Relaxed point defects in CuBS2 (P41212)

Each is one defect in a periodic cell, named by the atoms that it adds and removes. Nearby atoms may have rearranged, and its site needn't be the most stable one. Unless it was free, the lattice is the bulk crystal's, which may come from another functional.

One interstitial H atom (B16Cu16HS32, charge +1), loosely relaxed in r2SCAN+rVV10:
65
Lattice="5.7719 5.7719 -7.0241 5.7719 -5.7719 -7.0241 -5.7719 5.7719 -7.0241" pbc="T T T"
S 6.688 4.58 -17.742
B 4.689 4.699 -17.588
S 4.505 6.678 -17.391
S 4.092 3.809 -16.023
B 3.895 1.799 -15.837
B 9.75 1.776 -15.826
Cu 1.816 3.988 -15.807
B 3.945 7.553 -15.811
S 1.93 1.692 -15.653
S 7.758 1.684 -15.633
S 1.955 7.464 -15.631
S 4.916 1.441 -14.188
B 1.061 1.108 -14.062
H 5.139 2.855 -14.052
Cu 4.826 4.653 -14.083
B 6.976 1.08 -14.026
B 1.085 6.896 -14.04
S 1.273 4.905 -13.867
S 1.579 2.019 -12.487
S 7.424 1.99 -12.457
S 1.653 7.787 -12.47
B 1.808 4.011 -12.3
Cu 3.789 1.695 -12.213
S 3.817 4.064 -12.131
S 6.701 -1.188 -10.732
S 0.933 4.584 -10.714
S 6.699 4.57 -10.731
B 4.698 4.668 -10.556
B 4.71 -1.106 -10.529
Cu 1.026 1.108 -10.54
Cu 6.796 1.108 -10.534
B -1.059 4.672 -10.544
Cu 1.03 6.887 -10.54
S 4.5 6.66 -10.386
S 4.535 0.882 -10.317
S -1.249 6.667 -10.335
S 4.166 -2.005 -8.966
S -1.654 3.782 -8.981
S 4.163 3.778 -8.97
Cu 1.884 -1.796 -8.797
B 3.968 1.785 -8.76
Cu -3.944 3.974 -8.785
Cu 1.886 3.977 -8.795
S 1.968 1.692 -8.615
S 4.849 -4.577 -7.223
S -0.911 1.195 -7.213
S 4.855 1.215 -7.185
Cu 4.766 -1.092 -7.034
B 1.097 1.125 -7.036
Cu -0.899 4.385 -7.004
Cu 4.763 4.671 -7.034
S 1.308 -0.875 -6.854
S 1.27 4.897 -6.864
S -4.498 4.893 -6.849
S 1.634 2.009 -5.457
Cu 3.956 -3.945 -5.28
B 1.839 -1.766 -5.265
Cu 3.918 1.803 -5.252
Cu -1.817 1.864 -5.291
B -3.971 4.004 -5.272
B 1.826 4 -5.27
S 3.829 -1.673 -5.102
S 3.816 4.096 -5.112
S -1.963 4.157 -5.099
Cu 0.999 1.099 -3.537

One interstitial H atom (B16Cu16HS32, charge -1), loosely relaxed in r2SCAN+rVV10:
65
Lattice="5.7719 5.7719 -7.0241 5.7719 -5.7719 -7.0241 -5.7719 5.7719 -7.0241" pbc="T T T"
S 6.729 4.568 -17.709
B 4.723 4.626 -17.53
S 4.456 6.609 -17.352
S 4.18 3.733 -15.954
B 3.971 1.745 -15.806
B 9.745 1.748 -15.814
Cu 1.895 3.964 -15.779
B 3.872 7.505 -15.771
S 1.957 1.656 -15.677
S 7.751 1.657 -15.629
S 1.884 7.468 -15.618
S 4.87 1.198 -14.22
B 1.084 1.11 -14.082
B 6.901 1.118 -14.017
Cu 4.979 4.586 -14.037
B 1.024 6.883 -14.036
S 1.287 4.893 -13.852
S 1.644 2.01 -12.515
S 1.584 7.774 -12.461
S 7.437 1.91 -12.402
Cu 9.736 1.728 -12.295
Cu 3.93 1.788 -12.29
B 7.579 3.842 -12.305
B 1.858 4.005 -12.284
Cu 3.864 7.497 -12.319
S 3.864 4.075 -12.121
S 6.711 -1.195 -10.669
S 6.732 4.55 -10.718
S 0.981 4.552 -10.684
Cu 0.936 1.134 -10.629
B 4.712 -1.15 -10.526
Cu 6.714 1.085 -10.492
B -1.02 4.577 -10.521
B 4.752 4.626 -10.528
Cu 0.998 6.869 -10.526
S 4.457 0.846 -10.352
S -1.272 6.601 -10.352
S 4.518 6.63 -10.366
S 4.173 -2.04 -8.956
S -1.635 3.728 -8.942
S 4.235 3.724 -8.938
B 3.895 1.741 -8.77
Cu -3.916 3.98 -8.768
Cu 2.019 4.045 -8.79
Cu 1.857 -1.831 -8.728
S 1.951 1.541 -8.69
H 0.309 3.049 -7.487
S 4.864 -4.625 -7.221
S -0.994 1.068 -7.228
S 4.795 1.158 -7.186
B 0.725 1.976 -7.24
Cu 4.764 -1.143 -7.013
Cu 4.795 4.613 -6.974
Cu -1.007 4.694 -7.02
S 1.411 -0.967 -6.751
S -4.467 4.885 -6.821
S 1.367 4.971 -6.814
S 1.555 2.129 -5.55
Cu 3.792 1.695 -5.256
B -3.936 3.99 -5.24
B 1.834 4.029 -5.227
S 3.887 -1.771 -5.059
S -1.918 4.027 -5.095
S 3.848 4.02 -5.048
Cu 1.039 1.1 -3.625

One interstitial H atom (B16Cu16HS32, atomic moments summing to 0.9 μB), loosely relaxed in r2SCAN+rVV10:
65
Lattice="5.7719 5.7719 -7.0241 5.7719 -5.7719 -7.0241 -5.7719 5.7719 -7.0241" pbc="T T T"
S 6.722 4.563 -17.721
B 4.715 4.629 -17.535
S 4.469 6.611 -17.354
S 4.153 3.734 -15.964
B 3.958 1.744 -15.805
B 9.734 1.76 -15.815
Cu 1.873 3.953 -15.76
B 3.879 7.501 -15.777
S 1.951 1.65 -15.674
Cu 7.581 3.95 -15.735
S 7.738 1.662 -15.62
S 1.9 7.466 -15.613
S 4.863 1.194 -14.215
B 1.076 1.106 -14.079
Cu 5.047 4.564 -14.084
B 6.892 1.123 -14.01
B 1.037 6.882 -14.029
S 1.278 4.891 -13.848
S 1.639 2.006 -12.509
S 1.604 7.774 -12.458
S 7.439 1.907 -12.393
Cu 9.738 1.734 -12.292
Cu 3.919 1.801 -12.288
B 7.596 3.833 -12.277
B 1.858 3.999 -12.289
Cu 3.888 7.511 -12.342
S 3.869 4.091 -12.143
S 6.708 -1.202 -10.659
S 0.977 4.552 -10.687
S 6.717 4.553 -10.715
Cu 0.959 1.111 -10.607
B 4.711 -1.139 -10.525
Cu 6.728 1.077 -10.482
B -1.032 4.593 -10.512
B 4.737 4.639 -10.541
Cu 1.001 6.868 -10.524
S 4.47 0.855 -10.356
S -1.271 6.608 -10.354
S 4.507 6.642 -10.371
S 4.14 -2.023 -8.956
S -1.644 3.733 -8.939
S 4.206 3.732 -8.948
B 3.928 1.746 -8.775
Cu -3.927 3.977 -8.771
Cu 1.968 3.969 -8.787
S 1.966 1.54 -8.682
H 0.317 3.051 -7.508
S 4.854 -4.618 -7.225
S -0.967 1.063 -7.233
S 4.811 1.162 -7.192
B 0.744 1.973 -7.24
Cu 4.763 -1.142 -7.012
Cu 4.775 4.611 -6.988
Cu -0.962 4.677 -7.021
S -4.485 4.881 -6.825
S 1.375 4.978 -6.802
S 1.443 -0.96 -6.728
S 1.564 2.128 -5.549
Cu 3.803 1.696 -5.263
B -3.932 3.985 -5.254
B 1.836 4.029 -5.214
S 3.881 -1.769 -5.054
S -1.915 4.039 -5.096
S 3.844 4.022 -5.047
Cu 1.021 1.102 -3.63
